Relaxed crystal structures

Mg3In2Si3O12 (Ia-3d), relaxed in r2SCAN:
{"group": "Ia-3d", "cell": {"a": 11.943}, "sites": [["Mg", "24c", 0.125, 0, 0.25], ["In", "16a", 0, 0, 0], ["Si", "24d", 0.375, 0, 0.25], ["O", "96h", 0.0358, 0.0588, 0.6634]]}

InGa(BO3)2 (R-3), relaxed in r2SCAN:
{"group": "R-3", "cell": {"a": 4.701, "c": 14.875}, "sites": [["In", "3a", 0, 0, 0], ["Ga", "3b", 0, 0, 0.5], ["B", "6c", 0, 0, 0.2438], ["O", "18f", 0.2817, -0.0208, 0.2454]]}

InAl(BO3)2 (C2), relaxed in r2SCAN:
{"group": "C2", "cell": {"a": 7.388, "b": 9.389, "c": 5.961, "beta": 112.8}, "sites": [["In", "2a", 0, 0, 0], ["In", "2a", 0, 0.543, 0], ["Al", "4c", 0.284, 0.7183, 0.4551], ["B", "2b", 0, 0.4941, 0.5], ["B", "2b", 0, 0.9395, 0.5], ["B", "4c", 0.7285, 0.7699, 0.0492], ["O", "2b", 0, 0.3467, 0.5], ["O", "4c", 0.9054, 0.5687, 0.6188], ["O", "2b", 0, 0.087, 0.5], ["O", "4c", 0.7739, 0.6979, 0.8823], ["O", "4c", 0.5994, 0.3704, 0.3765], ["O", "4c", 0.6673, 0.6962, 0.2073], ["O", "4c", 0.2572, 0.9158, 0.9557]]}

InAl(BO3)2 (R32), relaxed in r2SCAN:
{"group": "R32", "cell": {"a": 4.639, "c": 29.52}, "sites": [["In", "6c", 0, 0, 0.3798], ["Al", "6c", 0, 0, 0.1287], ["B", "3a", 0, 0, 0], ["B", "3b", 0, 0, 0.5], ["B", "6c", 0, 0, 0.242], ["O", "9d", 0.2942, 0, 0], ["O", "9e", 0.2998, 0, 0.5], ["O", "18f", 0.7216, 0.0335, 0.243]]}
